Relaxed surfaces of CaPdBi (Pnma)

Miller indices refer to the conventional cell with roughly a = 7.5 Å, b = 4.8 Å, c = 8.1 Å. A slab's termination, or an adsorbate's site, needn't be the most stable one. Unless it was free, the lattice is the bulk crystal's, which may come from another functional.

A (101) slab (8 Bi, 8 Ca and 8 Pd atoms), relaxed in RPBE:
24
Lattice="4.8656 0 0 0 11.2851 0 0 0 24.0531" pbc="T T F"
Bi 3.649 2.518 7.505
Ca 1.216 4.723 7.755
Ca 3.649 10.447 7.755
Bi 3.649 6.983 8.226
Pd 1.216 8.294 8.299
Pd 1.216 1.581 8.579
Pd 3.649 4.574 9.844
Bi 1.216 10.43 10.04
Pd 3.649 8.974 10.431
Ca 3.649 1.336 10.767
Bi 1.216 3.494 10.896
Ca 1.216 6.849 10.882
Ca 3.649 4.436 13.171
Bi 3.649 7.791 13.157
Ca 1.216 9.949 13.286
Pd 1.216 2.311 13.622
Bi 3.649 0.855 14.013
Pd 1.216 6.711 14.209
Pd 3.649 9.704 15.475
Pd 3.649 2.991 15.754
Bi 1.216 4.303 15.827
Ca 1.216 0.838 16.299
Ca 3.649 6.562 16.298
Bi 1.216 8.767 16.548

A (101) slab with H added as an adsorbate (16 Bi, 16 Ca, 1 H and 16 Pd atoms), relaxed in RPBE with the first 26 atoms held:
49
Lattice="9.7312 0 0 0 11.2851 0 0 0 24.0531" pbc="T T F"
Bi 3.649 2.518 6.255
Bi 8.515 2.518 6.255
Ca 1.216 4.723 6.505
Ca 6.082 4.723 6.505
Ca 3.649 10.447 6.505
Ca 8.515 10.447 6.505
Bi 3.649 6.983 6.976
Bi 8.515 6.983 6.976
Pd 1.216 8.294 7.049
Pd 6.082 8.294 7.049
Pd 1.216 1.581 7.329
Pd 6.082 1.581 7.329
Pd 3.649 4.574 8.594
Pd 8.515 4.574 8.594
Bi 1.216 10.43 8.79
Bi 6.082 10.43 8.79
Pd 3.649 8.974 9.181
Pd 8.515 8.974 9.181
Ca 3.649 1.336 9.517
Ca 8.515 1.336 9.517
Bi 1.216 3.494 9.646
Bi 6.082 3.494 9.646
Ca 1.216 6.849 9.632
Ca 6.082 6.849 9.632
Ca 3.649 4.436 11.921
Ca 8.515 4.436 11.921
Bi 3.649 7.805 11.881
Bi 8.515 7.818 11.9
Ca 1.198 10.028 12.062
Ca 6.1 10.028 12.062
Pd 1.207 2.193 12.201
Pd 6.091 2.193 12.201
Bi 3.649 0.949 12.799
Pd 1.225 6.767 12.949
Pd 6.073 6.767 12.949
Bi 8.515 0.928 12.981
Pd 3.649 9.677 14.143
Pd 8.515 9.664 14.245
Bi 1.266 4.279 14.35
Bi 6.032 4.279 14.35
Pd 8.515 3.13 14.662
Pd 3.649 2.923 14.946
Ca 3.649 6.541 15.039
Ca 8.515 6.549 15.019
Ca 1.401 0.896 15.191
Ca 5.897 0.896 15.191
Bi 1.235 8.783 15.304
Bi 6.064 8.783 15.304
H 3.649 1.682 16.123

A (101) slab with H added as an adsorbate (16 Bi, 16 Ca, 1 H and 16 Pd atoms), relaxed in RPBE with the first 26 atoms held:
49
Lattice="9.7312 0 0 0 11.2851 0 0 0 24.0531" pbc="T T F"
Bi 3.649 2.518 6.255
Bi 8.515 2.518 6.255
Ca 1.216 4.723 6.505
Ca 6.082 4.723 6.505
Ca 3.649 10.447 6.505
Ca 8.515 10.447 6.505
Bi 3.649 6.983 6.976
Bi 8.515 6.983 6.976
Pd 1.216 8.294 7.049
Pd 6.082 8.294 7.049
Pd 1.216 1.581 7.329
Pd 6.082 1.581 7.329
Pd 3.649 4.574 8.594
Pd 8.515 4.574 8.594
Bi 1.216 10.43 8.79
Bi 6.082 10.43 8.79
Pd 3.649 8.974 9.181
Pd 8.515 8.974 9.181
Ca 3.649 1.336 9.517
Ca 8.515 1.336 9.517
Bi 1.216 3.494 9.646
Bi 6.082 3.494 9.646
Ca 1.216 6.849 9.632
Ca 6.082 6.849 9.632
Ca 3.649 4.436 11.921
Ca 8.515 4.436 11.921
Bi 3.65 7.771 11.925
Bi 8.515 7.82 11.933
Ca 1.284 10.017 12.065
Ca 6.016 10.017 12.065
Pd 1.186 2.202 12.172
Pd 6.114 2.202 12.172
Bi 8.516 0.868 12.838
Bi 3.65 1.039 13.004
Pd 1.217 6.771 13.007
Pd 6.083 6.771 13.008
Pd 3.65 9.708 14.237
Pd 8.516 9.684 14.236
Bi 1.176 4.247 14.337
Bi 6.124 4.247 14.338
Pd 8.516 2.978 14.631
Pd 3.65 3.161 14.997
Ca 1.194 0.865 15.109
Ca 6.106 0.864 15.109
Ca 3.65 6.522 15.113
Ca 8.516 6.572 15.08
Bi 1.225 8.793 15.337
Bi 6.075 8.793 15.337
H 3.65 4.279 16.189

A (101) slab (16 Bi, 16 Ca and 16 Pd atoms), relaxed in RPBE with the first 26 atoms held:
48
Lattice="9.7312 0 0 0 11.2851 0 0 0 24.0531" pbc="T T F"
Bi 3.649 2.518 6.255
Bi 8.515 2.518 6.255
Ca 1.216 4.723 6.505
Ca 6.082 4.723 6.505
Ca 3.649 10.447 6.505
Ca 8.515 10.447 6.505
Bi 3.649 6.983 6.976
Bi 8.515 6.983 6.976
Pd 1.216 8.294 7.049
Pd 6.082 8.294 7.049
Pd 1.216 1.581 7.329
Pd 6.082 1.581 7.329
Pd 3.649 4.574 8.594
Pd 8.515 4.574 8.594
Bi 1.216 10.43 8.79
Bi 6.082 10.43 8.79
Pd 3.649 8.974 9.181
Pd 8.515 8.974 9.181
Ca 3.649 1.336 9.517
Ca 8.515 1.336 9.517
Bi 1.216 3.494 9.646
Bi 6.082 3.494 9.646
Ca 1.216 6.849 9.632
Ca 6.082 6.849 9.632
Ca 3.649 4.436 11.921
Ca 8.515 4.436 11.921
Bi 3.649 7.79 11.907
Bi 8.515 7.79 11.906
Ca 1.217 9.95 12.036
Ca 6.081 9.95 12.036
Pd 1.214 2.319 12.372
Pd 6.084 2.319 12.372
Bi 3.649 0.857 12.761
Bi 8.515 0.854 12.76
Pd 1.216 6.713 12.959
Pd 6.082 6.713 12.959
Pd 3.649 9.704 14.223
Pd 8.515 9.702 14.222
Pd 3.649 2.99 14.506
Pd 8.515 2.989 14.501
Bi 1.216 4.309 14.574
Bi 6.082 4.309 14.574
Ca 1.216 0.844 15.044
Ca 6.082 0.844 15.044
Ca 3.649 6.564 15.051
Ca 8.515 6.564 15.05
Bi 1.217 8.766 15.305
Bi 6.082 8.766 15.305
